Relaxed surfaces of Ge2Te3 (P-31m)

Miller indices refer to the conventional cell with roughly a = 7.1 Å, c = 7.3 Å. A slab's termination, or an adsorbate's site, needn't be the most stable one. Unless it was free, the lattice is the bulk crystal's, which may come from another functional.

A (0001) slab (8 Ge and 12 Te atoms), relaxed in r2SCAN+D4:
20
Lattice="7.0856 0 0 -3.5428 6.1363 0 0 0 26.4975" pbc="T T F"
Te 4.773 0 7.058
Te 1.156 2.003 7.058
Te -2.386 4.133 7.058
Ge 3.543 2.045 8.051
Ge 0 4.091 8.051
Ge 3.543 2.045 10.497
Ge 0 4.091 10.497
Te 2.269 0 11.452
Te -1.134 1.965 11.452
Te 2.408 4.171 11.452
Te 4.817 0 15.046
Te 1.134 1.965 15.046
Te -2.408 4.171 15.046
Ge 3.543 2.045 16
Ge 0 4.091 16
Ge 3.543 2.045 18.446
Ge 0 4.091 18.446
Te 2.313 0 19.439
Te -1.156 2.003 19.439
Te 2.386 4.133 19.439
